Relaxed crystal structures

Nd2InTe (Fm-3m), relaxed in r2SCAN:
{"group": "Fm-3m", "cell": {"a": 7.799}, "sites": [["Nd", "8c", 0.25, 0.25, 0.25], ["In", "4a", 0, 0, 0], ["Te", "4b", 0.5, 0.5, 0.5]]}
